Relaxed surfaces of PbSiO4 (I41/amd)

Miller indices refer to the conventional cell with roughly a = 6.9 Å, c = 6.2 Å. A slab's termination, or an adsorbate's site, needn't be the most stable one. Unless it was free, the lattice is the bulk crystal's, which may come from another functional.

A (100) slab (32 O, 8 Pb and 8 Si atoms), relaxed in r2SCAN:
48
Lattice="6.1585 0 0 0 6.7269 0 0 0 26.9418" pbc="T T F"
O 0.429 1.682 7.219
O 5.73 5.045 7.219
O 4.25 0.499 8.284
Si 5.41 1.682 8.349
O 4.25 2.864 8.284
O 1.909 3.863 8.284
Si 0.749 5.045 8.349
O 1.909 6.228 8.284
Pb 2.222 1.682 8.448
Pb 3.936 5.045 8.448
O 0.239 1.682 9.676
O 5.919 5.045 9.676
O 2.752 1.682 10.554
O 3.407 5.045 10.554
O 4.928 0.461 11.801
Pb 0.747 1.682 11.801
Si 3.841 1.682 11.779
O 4.928 2.902 11.801
O 1.23 3.825 11.801
Si 2.317 5.045 11.779
Pb 5.412 5.045 11.801
O 1.23 6.266 11.801
O 2.743 1.682 12.989
O 3.415 5.045 12.989
O 0.336 1.682 13.952
O 5.823 5.045 13.952
O 4.309 0.461 15.14
Pb 2.333 1.682 15.141
O 4.309 2.902 15.14
O 1.849 3.825 15.14
Pb 3.826 5.045 15.141
O 1.849 6.266 15.14
Si 5.397 1.682 15.163
Si 0.762 5.045 15.163
O 0.328 1.682 16.388
O 5.831 5.045 16.388
O 2.84 1.682 17.265
O 3.319 5.045 17.265
Pb 0.857 1.682 18.493
Pb 5.301 5.045 18.493
Si 3.828 1.682 18.593
Si 2.33 5.045 18.593
O 4.988 0.499 18.658
O 4.988 2.864 18.658
O 1.17 3.863 18.658
O 1.17 6.228 18.658
O 2.651 1.682 19.722
O 3.508 5.045 19.722

A (312) slab (48 O, 12 Pb and 12 Si atoms), relaxed in r2SCAN with the first 30 atoms held:
72
Lattice="5.6664 0 0 1.0271 14.0503 0 0 0 24.9213" pbc="T T F"
O 5.214 4.54 10.531
Pb 3.413 3.075 10.71
Si 2.253 6.587 10.71
Si 1.093 10.1 10.71
Pb 5.6 13.612 10.71
O 3.799 12.147 10.89
O 2.381 4.986 11.016
O 3.569 7.501 11.038
O 3.055 0.922 11.523
O 0.937 6.838 11.648
O 0.424 0.259 12.133
O 1.612 2.774 12.155
O 1.221 9.663 12.281
Si 1.74 1.172 12.461
Pb 0.58 4.685 12.461
Pb 5.086 8.198 12.461
Si 3.927 11.71 12.461
O 4.445 3.22 12.64
O 4.054 10.109 12.766
O 5.242 12.624 12.788
O 4.729 6.045 13.273
O 2.611 11.961 13.398
O 2.097 5.382 13.883
O 3.286 7.897 13.906
O 1.867 0.735 14.031
Si 4.573 2.783 14.211
Si 3.413 6.295 14.211
Pb 2.253 9.808 14.211
Pb 1.093 13.321 14.211
O 6.119 8.343 14.391
Pb 2.555 3.329 7.115
O 1.484 12.556 7.161
O 3.734 10.705 7.314
O 5.563 1.272 7.428
O 4.657 9.852 7.694
Si 6.43 13.736 7.956
O 0.315 3.784 8.124
O 5.171 6.424 8.424
O 4.935 13.482 8.61
Si 0.391 2.183 8.729
O 3.566 4.271 8.713
Si 5.055 4.936 8.946
Pb 2.783 11.933 8.926
O 2.007 2.166 8.968
Pb 3.948 8.19 8.987
O 2.181 6.935 9.117
O 1.72 13.874 9.338
O 2.4 9.836 9.729
O 5.009 1.903 9.929
O 5.463 9.151 10.372
O 0.914 11.676 10.393
O 4.753 1.207 14.528
O 5.87 3.731 14.55
O 6.323 10.98 14.992
O 3.266 3.047 15.192
O 4.974 13.059 15.583
O 3.486 5.947 15.805
Pb 1.718 4.693 15.934
Pb 2.883 0.95 15.995
Si 0.611 7.947 15.975
O 3.659 10.717 15.953
O 2.1 8.611 16.208
Si 5.276 10.7 16.192
O 1.759 13.451 16.311
O 0.496 6.459 16.497
O 5.351 9.099 16.797
Si 5.93 13.197 16.966
O 1.009 3.03 17.228
O 5.77 11.61 17.493
O 1.932 2.178 17.607
O 4.182 0.326 17.76
Pb 3.112 9.554 17.806

A (112) slab (32 O, 8 Pb and 8 Si atoms), relaxed in r2SCAN:
48
Lattice="5.6664 0 0 0 9.5133 0 0 0 24.9447" pbc="T T F"
O 0.96 0.31 7.414
O 3.793 9.203 7.414
O 1.867 1.342 7.915
O 4.701 8.171 7.915
Pb 0.268 3.529 8.452
Pb 3.101 5.984 8.452
Si 3.303 0.795 8.572
Si 0.47 8.719 8.572
O 4.258 2.018 8.849
O 1.425 7.496 8.849
O 2.202 4.297 9.689
O 5.035 5.217 9.689
O 3.143 0.137 10.045
O 0.31 9.376 10.045
O 0.591 2.66 10.613
O 3.424 6.854 10.613
Si 1.919 3.519 11.063
Si 4.752 5.995 11.063
Pb 4.807 1.194 11.29
Pb 1.974 8.319 11.29
O 3.184 2.603 11.628
O 0.351 6.91 11.628
O 1.761 4.413 12.432
O 4.594 5.1 12.432
O 0.94 0.343 12.512
O 3.773 9.17 12.512
O 5.183 2.153 13.317
O 2.35 7.36 13.317
Pb 3.56 3.563 13.655
Pb 0.727 5.951 13.655
Si 0.782 1.238 13.881
Si 3.615 8.275 13.881
O 2.11 2.097 14.332
O 4.943 7.416 14.332
O 5.224 4.619 14.9
O 2.391 4.894 14.9
O 0.499 0.46 15.256
O 3.332 9.053 15.256
O 4.109 2.739 16.096
O 1.275 6.774 16.096
Si 5.063 3.962 16.373
Si 2.23 5.551 16.373
Pb 2.433 1.228 16.493
Pb 5.266 8.286 16.493
O 0.833 3.414 17.029
O 3.666 6.099 17.029
O 1.74 4.447 17.531
O 4.573 5.067 17.531

A (332) slab (64 O, 16 Pb and 16 Si atoms), relaxed in r2SCAN:
96
Lattice="9.5133 0 0 0 10.3905 0 0 0 25.6972" pbc="T T F"
O 9.063 2.811 7.132
Pb 8.302 6.268 7.152
O 2.21 2.502 7.44
O 3.369 8.129 7.449
O 4.451 8.919 7.481
Si 0.785 2.071 7.99
O 4.796 5.019 8.193
O 6.534 7.186 8.153
O 0.409 0.52 8.335
Si 8.27 3.244 8.518
O 7.677 4.725 8.578
O 0.566 6.472 8.567
Si 5.735 8.519 8.637
Pb 3.752 3.292 8.681
Pb 1.418 8.766 8.703
O 6.631 9.809 8.739
O 4.468 1.285 8.857
O 7.223 2.136 8.978
O 0.186 2.921 9.38
O 2.318 4.622 9.721
Pb 5.82 5.693 9.936
Si 1.347 5.898 9.909
O 4.982 7.897 9.937
O 2.838 9.756 9.918
Pb 8.035 0.481 9.983
O 9.095 8.864 9.996
Si 3.652 0.759 10.147
O 2.629 2.031 10.317
O 2.08 7.29 10.355
O 4.921 3.575 10.482
O 7.461 6.856 10.963
O 0.381 5.236 11.094
Si 8.275 8.236 11.287
O 0.227 0.933 11.409
Pb 1.273 3.198 11.421
O 4.451 0.183 11.46
O 6.835 1.694 11.474
O 6.913 4.42 11.491
Si 5.96 3.075 11.592
Pb 3.617 8.316 11.554
O 4.583 6.145 11.729
O 7.365 9.534 11.659
O 9.191 7.659 12.517
O 1.957 9.402 12.534
Si 1.054 0.393 12.715
O 9.092 3.344 12.732
O 2.782 4.251 12.679
Pb 8.322 5.574 12.669
Pb 5.948 0.399 13.029
O 1.975 1.722 13.019
O 5.178 2.629 12.965
Si 3.703 5.58 12.982
O 2.799 6.961 13.163
O 5.079 8.704 13.181
O 6.905 6.829 14.038
O 0.173 10.218 13.968
Si 8.31 2.897 14.106
Pb 1.139 8.047 14.143
O 7.357 1.553 14.206
O 7.434 4.278 14.224
O 0.305 5.79 14.237
Pb 3.483 2.774 14.276
O 4.53 5.04 14.288
Si 5.995 8.127 14.41
O 4.376 0.737 14.603
O 6.809 9.507 14.734
O 9.349 2.397 15.215
O 2.677 9.073 15.342
O 2.127 3.941 15.38
Si 1.105 5.213 15.55
Pb 6.235 5.492 15.714
O 5.175 7.499 15.702
Si 3.41 0.074 15.788
Pb 8.45 0.28 15.761
O 1.919 6.607 15.78
O 9.288 8.466 15.76
O 2.439 1.35 15.976
O 4.57 3.051 16.317
O 7.047 3.836 16.719
O 0.289 4.687 16.84
Pb 1.005 2.68 17.017
O 7.639 6.554 16.958
Pb 3.339 7.597 16.994
O 6.593 1.248 17.12
Si 8.535 7.844 17.06
O 4.191 9.891 17.13
Si 6 2.728 17.179
O 4.347 5.453 17.362
O 9.474 0.953 17.505
O 7.736 9.177 17.544
Si 3.971 3.902 17.707
O 0.306 7.444 18.216
O 1.388 8.234 18.249
O 2.547 3.47 18.257
Pb 5.968 10.095 18.545
O 5.207 3.161 18.565
